Relaxed surfaces of TeGaIn (I41md)

Miller indices refer to the conventional cell with roughly a = 4.5 Å, c = 19.1 Å. A slab's termination, or an adsorbate's site, needn't be the most stable one. Unless it was free, the lattice is the bulk crystal's, which may come from another functional.

A (001) slab (4 Ga, 4 In and 4 Te atoms), relaxed in r2SCAN with the first 6 atoms held:
12
Lattice="4.6971 0 0 0 4.6971 0 0 0 31.159" pbc="T T F"
In 0 2.349 11.643
Te 0 0 13.45
Ga 2.349 0 15.043
In 2.349 2.349 16.116
Te 0 2.349 17.923
Ga 0 0 19.516
In 4.69 1.935 8.061
Te 2.342 4.669 8.898
Ga 2.348 2.327 10.506
In 2.349 0.024 20.589
Te 2.354 2.354 22.405
Ga 0.006 4.094 22.924

A (105) slab (20 Ga, 20 In and 20 Te atoms), relaxed in r2SCAN with the first 24 atoms held:
60
Lattice="9.3942 0 0 -2.3486 14.7624 0 0 0 28.5727" pbc="T T F"
In 0 7.023 11.582
In 4.697 7.023 11.582
Te 0 9.986 11.596
Te 4.697 9.986 11.596
In 2.349 13.47 12.294
In 7.046 13.47 12.294
Ga 2.349 10.951 12.863
Ga 7.046 10.951 12.863
Ga 2.349 2.636 13.575
Ga 7.046 2.636 13.575
Te 0 14.565 13.731
Te 4.697 14.565 13.731
In 0 3.286 14.429
In 4.697 3.286 14.429
Te 0 6.25 14.443
Te 4.697 6.25 14.443
In 2.349 9.734 15.14
In 7.046 9.734 15.14
Ga 2.349 7.215 15.71
Ga 7.046 7.215 15.71
Ga 0 13.662 16.421
Ga 4.697 13.662 16.421
Te 0 10.829 16.578
Te 4.697 10.829 16.578
Te 2.339 6.739 8.03
Te 7.065 6.734 8.035
Ga 2.299 9.394 8.377
Ga 7.086 9.389 8.381
Te 0.006 13.442 8.503
Te 4.702 13.359 8.494
Ga 0.008 5.423 8.563
In 4.694 10.456 8.666
In -0.007 10.589 8.683
In -0.001 2.6 9.214
Ga 2.375 14.105 9.714
In 4.708 2.035 9.781
Ga 7.029 14.548 9.787
Ga 2.365 6.253 10.759
Ga 7.029 6.261 10.764
Te 2.385 3.434 10.897
Te 7.019 3.443 10.908
In 2.342 14.484 17.192
In 7.052 14.483 17.183
Te 0.021 2.635 17.274
Te 4.68 2.636 17.279
In 7.052 6.003 18.113
In 2.342 6.101 18.121
Ga 2.349 3.449 18.72
Ga 7.049 3.321 18.897
Ga 0.002 10.019 19.296
Ga 4.691 10.005 19.294
Te -0.004 7.374 19.394
Te 4.702 7.363 19.38
In 2.35 11.1 19.704
In 7.041 11.085 19.695
Te 2.329 13.98 20.077
Te 7.064 13.969 20.065
In 2.344 1.496 20.708
In 7.053 1.209 21.07
Ga -0.007 13.801 22.039
